Relaxed point defects in BaAc2TiAl2O9 (P63/mmc)

Each is one defect in a periodic cell, named by the atoms that it adds and removes. Nearby atoms may have rearranged, and its site needn't be the most stable one. Unless it was free, the lattice is the bulk crystal's, which may come from another functional.

One interstitial Ag atom (Ac12AgAl12Ba6O54Ti6, charge +1), loosely relaxed in r2SCAN:
91
Lattice="8.3437 4.8172 0 0 9.6344 0 0 0 13.5917" pbc="T T T"
Ac 5.563 3.212 0.741
O 6.918 5.641 1.048
O 0.002 7.986 1.05
O 4.135 10.454 1.05
O 1.412 0.816 1.067
O 2.779 3.17 1.05
O 1.368 5.631 1.066
O 4.207 5.641 1.051
O 5.561 8.002 1.066
O 6.989 10.457 1.051
Ac 0 3.211 1.4
Ac 2.781 8.026 1.4
Al 0.049 6.394 2.121
Al 5.563 6.476 2.122
Al 2.734 11.212 2.122
O 3.832 2.213 3.396
O 1.406 2.307 3.393
Ba 2.805 4.802 3.395
Ba 8.319 4.804 3.396
O 0.079 4.877 3.394
O 5.564 5.205 3.395
O 1.38 7.126 3.394
O 4.267 7.26 3.393
O 6.861 7.265 3.394
O 2.701 9.693 3.394
Ba 5.561 9.661 3.395
O 7.298 11.847 3.396
Ag 5.565 12.839 3.39
Al 0.049 6.393 4.668
Al 5.562 6.476 4.667
Al 2.734 11.212 4.667
Ac 0.001 3.211 5.387
Ac 2.782 8.027 5.387
O 1.413 0.817 5.721
O 2.778 3.169 5.739
O 1.368 5.632 5.723
O 4.206 5.642 5.737
O 6.918 5.644 5.741
O 0.003 7.986 5.739
O 5.561 8.002 5.721
O 4.133 10.454 5.74
O 6.989 10.456 5.737
Ac 5.564 3.212 6.04
Ti 0.04 0.023 6.793
Ti 2.741 4.839 6.794
Ti 5.561 9.588 6.793
O 0.015 1.64 7.896
O 1.353 4.01 7.896
O 4.204 3.995 7.931
O 6.919 3.995 7.935
O 2.764 6.457 7.895
O 1.428 8.828 7.892
O 4.149 8.801 7.897
O 6.975 8.8 7.891
O 5.561 11.278 7.934
Ac 2.751 1.589 8.187
Ac 0.026 6.407 8.186
Ac 5.561 6.457 8.186
Al 2.779 8.029 8.945
Al 8.342 8.029 8.945
Al 5.56 3.212 9.01
O 1.283 2.473 10.191
O 4.271 2.467 10.189
O 5.56 4.701 10.188
Ba 2.781 4.817 10.186
Ba 8.343 4.816 10.187
O 1.492 7.289 10.191
O 4.061 7.285 10.191
O 7.057 7.284 10.191
O 2.783 9.514 10.191
O 8.338 9.514 10.19
Ba 5.562 9.635 10.186
O 6.848 12.102 10.189
Al 5.56 3.212 11.365
Al 2.779 8.029 11.436
Al 8.341 8.029 11.436
Ac 2.752 1.59 12.195
Ac 0.025 6.407 12.195
Ac 5.561 6.455 12.194
O 4.204 3.996 12.446
O 6.919 3.995 12.443
O 5.561 11.278 12.443
O 0.014 1.639 12.483
O 1.353 4.011 12.483
O 2.764 6.457 12.485
O 1.427 8.829 12.487
O 4.151 8.801 12.483
O 6.973 8.801 12.487
Ti 0.04 0.023 13.587
Ti 2.74 4.839 13.586
Ti 5.561 9.588 13.588

One interstitial Ag atom (Ac12AgAl12Ba6O54Ti6, charge +3), loosely relaxed in r2SCAN:
91
Lattice="8.3437 4.8172 0 0 9.6344 0 0 0 13.5917" pbc="T T T"
Ti 2.704 4.951 0
Ti 5.64 9.498 -0.001
Ti 0 9.633 0
Ag 4.174 12.043 0
O 1.433 0.831 1.082
O 1.377 5.644 1.095
O 4.208 5.647 1.074
O 6.949 5.666 1.121
O 0.039 8.005 1.129
O 5.578 8.006 1.098
O 6.991 10.456 1.072
O 2.789 3.181 1.171
O 4.146 10.455 1.165
Ac 0.018 3.171 1.409
Ac 2.756 8.061 1.409
Ac 5.905 13.04 1.803
Al 0.047 6.387 2.176
Al 5.557 6.48 2.176
Al 2.759 11.223 2.248
O 1.52 2.361 3.405
Ba 2.812 4.834 3.441
O 0.03 4.941 3.386
O 1.319 7.167 3.395
O 4.298 7.187 3.386
O 6.869 7.189 3.395
Ba 5.595 9.652 3.442
O 2.805 9.765 3.407
O 4.097 11.996 3.447
Ba 0.096 0.055 3.486
O 5.595 4.995 3.47
O 7.127 11.979 3.469
Al 0.038 6.427 4.674
Al 5.586 6.451 4.674
Al 2.825 11.263 4.685
Ac 0.007 3.233 5.462
Ac 2.804 8.02 5.461
Ac 5.576 12.852 5.585
O 1.447 0.836 5.722
O 2.788 3.176 5.728
O 1.376 5.644 5.71
O 6.935 5.649 5.72
O 4.212 5.665 5.727
O 0.016 8 5.714
O 5.578 8.004 5.705
O 4.144 10.459 5.732
O 7.012 10.451 5.726
Ti 2.773 4.83 6.797
Ti 0 9.633 6.796
Ti 5.572 9.619 6.795
O 1.332 3.998 7.865
O 4.2 3.989 7.86
O 2.766 6.446 7.887
O 8.329 6.449 7.876
O 1.41 8.801 7.87
O 4.132 8.783 7.864
O 6.969 8.804 7.882
O 5.557 11.273 7.865
O 6.897 13.613 7.87
Ac 2.77 11.232 8.009
Ac 5.54 6.428 8.129
Ac 8.337 11.218 8.127
Al 5.519 3.186 8.908
Al 2.759 7.999 8.918
Al 8.306 8.021 8.918
O 1.217 2.471 10.123
O 4.247 2.453 10.146
O 2.75 9.455 10.121
Ba 5.531 9.615 10.149
Ba 8.25 14.395 10.105
O 5.54 4.683 10.186
Ba 2.75 4.797 10.151
O 1.475 7.259 10.196
O 4.046 7.262 10.205
O 7.023 7.282 10.197
O 8.313 9.508 10.205
O 6.825 12.087 10.187
Al 5.586 3.225 11.344
Al 2.787 7.969 11.415
Al 8.296 8.062 11.415
Ac 2.438 1.407 11.784
Ac 5.587 6.389 12.183
Ac 8.325 11.279 12.184
O 4.2 3.994 12.427
O 5.556 11.268 12.421
O 1.352 3.992 12.52
O 2.766 6.444 12.493
O 8.305 6.444 12.463
O 1.396 8.784 12.47
O 4.136 8.803 12.517
O 6.966 8.805 12.497
O 6.912 13.62 12.509

One interstitial Ag atom (Ac12AgAl12Ba6O54Ti6, charge +2, atomic moments summing to 0.9 μB), loosely relaxed in r2SCAN:
91
Lattice="8.3437 4.8172 0 0 9.6344 0 0 0 13.5917" pbc="T T T"
Ti 5.619 9.535 0.001
Ti 0 9.633 0
Ag 4.172 12.041 -0.001
O 1.42 0.821 1.095
O 4.208 5.642 1.092
O 1.367 5.652 1.075
O 6.945 5.656 1.121
O 0.029 8.006 1.127
O 5.581 7.993 1.081
O 6.988 10.46 1.092
O 2.697 3.214 1.206
O 4.13 10.36 1.201
Ac 0.025 3.184 1.39
Ac 2.772 8.058 1.391
Ac 5.89 13.033 1.791
Al 0.054 6.388 2.171
Al 5.561 6.484 2.171
Al 2.758 11.224 2.237
O 1.51 2.347 3.44
Ba 2.806 4.829 3.433
O 0.029 4.942 3.393
O 1.317 7.165 3.396
O 4.299 7.185 3.394
O 6.866 7.188 3.396
Ba 5.586 9.649 3.432
O 2.789 9.763 3.44
O 4.092 11.994 3.438
Ba 0.096 0.055 3.482
O 5.595 4.99 3.472
O 7.123 11.98 3.471
Al 0.036 6.427 4.672
Al 5.586 6.449 4.672
Al 2.816 11.258 4.682
Ac 0.009 3.228 5.452
Ac 2.802 8.025 5.452
Ac 5.573 12.849 5.574
O 1.451 0.837 5.746
O 2.794 3.177 5.729
O 1.377 5.644 5.709
O 4.216 5.662 5.73
O 6.94 5.653 5.715
O 0.023 8.001 5.71
O 5.577 8.004 5.705
O 4.148 10.464 5.733
O 7.012 10.454 5.73
Ti 2.773 4.831 6.796
Ti 0 9.633 6.796
Ti 5.571 9.618 6.795
O 6.893 13.612 7.845
O 1.332 3.995 7.862
O 4.196 3.985 7.859
O 2.767 6.445 7.886
O 8.322 6.448 7.881
O 1.404 8.796 7.876
O 4.128 8.787 7.861
O 6.967 8.805 7.883
O 5.55 11.273 7.862
Ac 2.772 1.6 8.017
Ac 5.542 6.424 8.14
Ac 8.335 11.221 8.14
Al 5.528 3.191 8.91
Al 2.759 8.001 8.92
Al 8.309 8.022 8.92
O 1.221 2.469 10.121
O 2.75 9.459 10.119
Ba 8.248 14.394 10.109
O 4.252 2.455 10.154
O 5.556 4.686 10.151
Ba 2.758 4.8 10.159
O 1.478 7.261 10.195
O 4.046 7.264 10.198
O 7.027 7.284 10.195
O 8.315 9.507 10.198
Ba 5.538 9.62 10.158
O 6.835 12.102 10.151
Al 5.586 3.225 11.354
Al 2.783 7.965 11.421
Al 8.291 8.061 11.42
Ac 2.454 1.416 11.802
Ac 5.573 6.391 12.2
Ac 8.32 11.265 12.201
O 4.215 4.089 12.391
O 5.648 11.234 12.385
O 1.357 3.989 12.5
O 8.316 6.443 12.464
O 2.763 6.456 12.511
O 1.399 8.793 12.47
O 4.137 8.807 12.499
O 6.978 8.797 12.516
O 6.924 13.627 12.497
Ti 2.725 4.914 13.59
